Relaxed structures: CrB2

One point defect at a time was put into CrB2: Cr-on-B antisite (site 2 of 3); Cr vacancy; B interstitial. The perfect cell has 48 atoms. Its lattice was held, and the atoms relaxed.

CrB2 (P63/mmc), relaxed in r2SCAN+rVV10:
{"group": "P6_3/mmc", "cell": {"a": 2.898, "c": 12.718}, "sites": [["B", "2b", 0, 0, 0.25], ["B", "2c", "1/3", "2/3", 0.25], ["B", "4f", "1/3", "2/3", 0.0252], ["Cr", "4f", "1/3", "2/3", 0.639]]}

A neutral Cr-on-B antisite (site 2 of 3) in CrB2 (P63/mmc), 48-atom cell, relaxed in r2SCAN:
{"group": "P3m1", "cell": {"a": 5.803, "c": 12.732}, "sites": [["B", "1a", 0, 0, 0.0227], ["B", "1a", 0, 0, 0.4723], ["B", "1b", "1/3", "2/3", 0.239], ["B", "1b", "1/3", "2/3", 0.7492], ["B", "1c", "2/3", "1/3", 0.5249], ["B", "1c", "2/3", "1/3", 0.7502], ["B", "1c", "2/3", "1/3", 0.9716], ["B", "3d", 0, 0.5, 0.0218], ["B", "3d", 0.0013, 0.5006, 0.2444], ["B", "3d", 0.1665, 0.333, 0.9726], ["B", "3d", 0.1666, 0.3331, 0.7491], ["B", "3d", 0.1672, 0.3345, 0.5261], ["B", "3d", 0.3334, 0.1667, 0.7494], ["B", "3d", 0.3453, 0.1726, 0.2382], ["B", "3d", 0.5002, 0.0003, 0.4774], ["Cr", "1a", 0, 0, 0.3034], ["Cr", "1a", 0, 0, 0.6378], ["Cr", "1a", 0, 0, 0.8592], ["Cr", "1c", "2/3", "1/3", 0.1338], ["Cr", "1c", "2/3", "1/3", 0.3563], ["Cr", "3d", 0.0005, 0.5003, 0.8591], ["Cr", "3d", 0.1651, 0.3301, 0.1363], ["Cr", "3d", 0.1911, 0.3823, 0.3653], ["Cr", "3d", 0.501, 0.0021, 0.6401]]}

A neutral Cr-on-B antisite (site 2 of 3) in CrB2 (P63/mmc), 48-atom cell, relaxed in PBEsol:
{"group": "P3m1", "cell": {"a": 5.783, "c": 12.7}, "sites": [["B", "1a", 0, 0, 0.0227], ["B", "1a", 0, 0, 0.4722], ["B", "1b", "1/3", "2/3", 0.2391], ["B", "1b", "1/3", "2/3", 0.7493], ["B", "1c", "2/3", "1/3", 0.5256], ["B", "1c", "2/3", "1/3", 0.7504], ["B", "1c", "2/3", "1/3", 0.9713], ["B", "3d", 0.0001, 0.5001, 0.0221], ["B", "3d", 0.0014, 0.5007, 0.2444], ["B", "3d", 0.1665, 0.333, 0.9722], ["B", "3d", 0.1666, 0.3331, 0.749], ["B", "3d", 0.1672, 0.3345, 0.5264], ["B", "3d", 0.3333, 0.1667, 0.7494], ["B", "3d", 0.3451, 0.1726, 0.2381], ["B", "3d", 0.5004, 0.0009, 0.4773], ["Cr", "1a", 0, 0, 0.3031], ["Cr", "1a", 0, 0, 0.6377], ["Cr", "1a", 0, 0, 0.8592], ["Cr", "1c", "2/3", "1/3", 0.1336], ["Cr", "1c", "2/3", "1/3", 0.3567], ["Cr", "3d", 0.0007, 0.5004, 0.8591], ["Cr", "3d", 0.1652, 0.3303, 0.1361], ["Cr", "3d", 0.191, 0.3821, 0.3653], ["Cr", "3d", 0.5011, 0.0022, 0.6401]]}

A neutral Cr-on-B antisite (site 2 of 3) in CrB2 (P63/mmc), 48-atom cell, relaxed in r2SCAN+rVV10:
{"group": "P3m1", "cell": {"a": 5.796, "c": 12.718}, "sites": [["B", "1a", 0, 0, 0.0228], ["B", "1a", 0, 0, 0.4722], ["B", "1b", "1/3", "2/3", 0.2389], ["B", "1b", "1/3", "2/3", 0.7492], ["B", "1c", "2/3", "1/3", 0.5251], ["B", "1c", "2/3", "1/3", 0.7502], ["B", "1c", "2/3", "1/3", 0.9715], ["B", "3d", 0.0001, 0.5, 0.022], ["B", "3d", 0.0013, 0.5006, 0.2444], ["B", "3d", 0.1665, 0.333, 0.9725], ["B", "3d", 0.1666, 0.3331, 0.7491], ["B", "3d", 0.1672, 0.3345, 0.5262], ["B", "3d", 0.3334, 0.1667, 0.7494], ["B", "3d", 0.3452, 0.1726, 0.2382], ["B", "3d", 0.5003, 0.0005, 0.4773], ["Cr", "1a", 0, 0, 0.3034], ["Cr", "1a", 0, 0, 0.6378], ["Cr", "1a", 0, 0, 0.8592], ["Cr", "1c", "2/3", "1/3", 0.1338], ["Cr", "1c", "2/3", "1/3", 0.3563], ["Cr", "3d", 0.0006, 0.5003, 0.8591], ["Cr", "3d", 0.165, 0.33, 0.1363], ["Cr", "3d", 0.1911, 0.3822, 0.3652], ["Cr", "3d", 0.501, 0.002, 0.6401]]}

A neutral Cr vacancy in CrB2 (P63/mmc), 48-atom cell, relaxed in r2SCAN:
{"group": "P3m1", "cell": {"a": 5.803, "c": 12.732}, "sites": [["B", "1a", 0, 0, 0.0234], ["B", "1a", 0, 0, 0.2477], ["B", "1a", 0, 0, 0.4755], ["B", "1b", "1/3", "2/3", 0.2512], ["B", "1b", "1/3", "2/3", 0.7501], ["B", "1c", "2/3", "1/3", 0.5287], ["B", "1c", "2/3", "1/3", 0.7503], ["B", "1c", "2/3", "1/3", 0.9756], ["B", "3d", 0.0001, 0.5001, 0.0249], ["B", "3d", 0.0003, 0.5001, 0.2518], ["B", "3d", 0.1649, 0.3297, 0.7447], ["B", "3d", 0.1666, 0.3332, 0.5245], ["B", "3d", 0.1673, 0.3347, 0.974], ["B", "3d", 0.3302, 0.1651, 0.7466], ["B", "3d", 0.3333, 0.1666, 0.2503], ["B", "3d", 0.501, 0.002, 0.4779], ["Cr", "1a", 0, 0, 0.8564], ["Cr", "1c", "2/3", "1/3", 0.1399], ["Cr", "1c", "2/3", "1/3", 0.3627], ["Cr", "3d", 0.0038, 0.5019, 0.8614], ["Cr", "3d", 0.1637, 0.3275, 0.3626], ["Cr", "3d", 0.1677, 0.3353, 0.139], ["Cr", "3d", 0.5009, 0.0018, 0.6421]]}

A neutral Cr vacancy in CrB2 (P63/mmc), 48-atom cell, relaxed in PBEsol:
{"group": "P3m1", "cell": {"a": 5.783, "c": 12.7}, "sites": [["B", "1a", 0, 0, 0.024], ["B", "1a", 0, 0, 0.2482], ["B", "1a", 0, 0, 0.4752], ["B", "1b", "1/3", "2/3", 0.2512], ["B", "1b", "1/3", "2/3", 0.75], ["B", "1c", "2/3", "1/3", 0.5285], ["B", "1c", "2/3", "1/3", 0.7507], ["B", "1c", "2/3", "1/3", 0.9749], ["B", "3d", 0.0002, 0.5001, 0.2516], ["B", "3d", 0.165, 0.3299, 0.7448], ["B", "3d", 0.1661, 0.3322, 0.5257], ["B", "3d", 0.1672, 0.3343, 0.9737], ["B", "3d", 0.3302, 0.1651, 0.7465], ["B", "3d", 0.3332, 0.1666, 0.2504], ["B", "3d", 0.5, 0, 0.0249], ["B", "3d", 0.5006, 0.0013, 0.4775], ["Cr", "1a", 0, 0, 0.8567], ["Cr", "1c", "2/3", "1/3", 0.1394], ["Cr", "1c", "2/3", "1/3", 0.3627], ["Cr", "3d", 0.0037, 0.5019, 0.8611], ["Cr", "3d", 0.1641, 0.3281, 0.363], ["Cr", "3d", 0.1673, 0.3346, 0.1389], ["Cr", "3d", 0.501, 0.002, 0.6419]]}

A neutral Cr vacancy in CrB2 (P63/mmc), 48-atom cell, relaxed in r2SCAN+rVV10:
{"group": "P3m1", "cell": {"a": 5.796, "c": 12.718}, "sites": [["B", "1a", 0, 0, 0.0236], ["B", "1a", 0, 0, 0.2478], ["B", "1a", 0, 0, 0.4756], ["B", "1b", "1/3", "2/3", 0.2512], ["B", "1b", "1/3", "2/3", 0.7501], ["B", "1c", "2/3", "1/3", 0.5288], ["B", "1c", "2/3", "1/3", 0.7504], ["B", "1c", "2/3", "1/3", 0.9754], ["B", "3d", 0.0001, 0.5, 0.025], ["B", "3d", 0.0003, 0.5001, 0.2518], ["B", "3d", 0.1648, 0.3297, 0.7446], ["B", "3d", 0.1664, 0.3329, 0.5249], ["B", "3d", 0.1673, 0.3346, 0.9738], ["B", "3d", 0.3302, 0.1651, 0.7466], ["B", "3d", 0.3332, 0.1666, 0.2503], ["B", "3d", 0.5009, 0.0019, 0.4778], ["Cr", "1a", 0, 0, 0.8564], ["Cr", "1c", "2/3", "1/3", 0.1399], ["Cr", "1c", "2/3", "1/3", 0.3626], ["Cr", "3d", 0.0037, 0.5019, 0.8613], ["Cr", "3d", 0.1638, 0.3277, 0.3627], ["Cr", "3d", 0.1676, 0.3352, 0.139], ["Cr", "3d", 0.5009, 0.0018, 0.642]]}

A neutral B interstitial in CrB2 (P63/mmc), 48-atom cell, relaxed in r2SCAN:
{"group": "P-3m1", "cell": {"a": 5.803, "c": 12.732}, "sites": [["B", "1a", 0, 0, 0], ["B", "2c", 0, 0, 0.2536], ["B", "2d", "1/3", "2/3", 0.0277], ["B", "2d", "1/3", "2/3", 0.2499], ["B", "2d", "1/3", "2/3", 0.4749], ["B", "6i", 0.0005, 0.5003, 0.2515], ["B", "6i", 0.1667, 0.3335, 0.7482], ["B", "6i", 0.1667, 0.3335, 0.525], ["B", "6i", 0.1742, 0.3484, 0.9727], ["Cr", "2d", "1/3", "2/3", 0.6387], ["Cr", "2d", "1/3", "2/3", 0.8598], ["Cr", "6i", 0.164, 0.328, 0.1389], ["Cr", "6i", 0.1672, 0.3344, 0.361]]}

A neutral B interstitial in CrB2 (P63/mmc), 48-atom cell, relaxed in PBEsol:
{"group": "P-3m1", "cell": {"a": 5.783, "c": 12.7}, "sites": [["B", "1a", 0, 0, 0], ["B", "2c", 0, 0, 0.2533], ["B", "2d", "1/3", "2/3", 0.0281], ["B", "2d", "1/3", "2/3", 0.2501], ["B", "2d", "1/3", "2/3", 0.4746], ["B", "6i", 0.0004, 0.5002, 0.2514], ["B", "6i", 0.1667, 0.3334, 0.7483], ["B", "6i", 0.1667, 0.3335, 0.5253], ["B", "6i", 0.1743, 0.3487, 0.9725], ["Cr", "2d", "1/3", "2/3", 0.6386], ["Cr", "2d", "1/3", "2/3", 0.86], ["Cr", "6i", 0.1645, 0.329, 0.1388], ["Cr", "6i", 0.1671, 0.3342, 0.3612]]}

A neutral B interstitial in CrB2 (P63/mmc), 48-atom cell, relaxed in r2SCAN+rVV10:
{"group": "P-3m1", "cell": {"a": 5.796, "c": 12.718}, "sites": [["B", "1a", 0, 0, 0], ["B", "2c", 0, 0, 0.2536], ["B", "2d", "1/3", "2/3", 0.0279], ["B", "2d", "1/3", "2/3", 0.2499], ["B", "2d", "1/3", "2/3", 0.4747], ["B", "6i", 0.0005, 0.5003, 0.2515], ["B", "6i", 0.1667, 0.3335, 0.7482], ["B", "6i", 0.1667, 0.3335, 0.5252], ["B", "6i", 0.1743, 0.3486, 0.9726], ["Cr", "2d", "1/3", "2/3", 0.6387], ["Cr", "2d", "1/3", "2/3", 0.8598], ["Cr", "6i", 0.1641, 0.3281, 0.1389], ["Cr", "6i", 0.1672, 0.3344, 0.361]]}
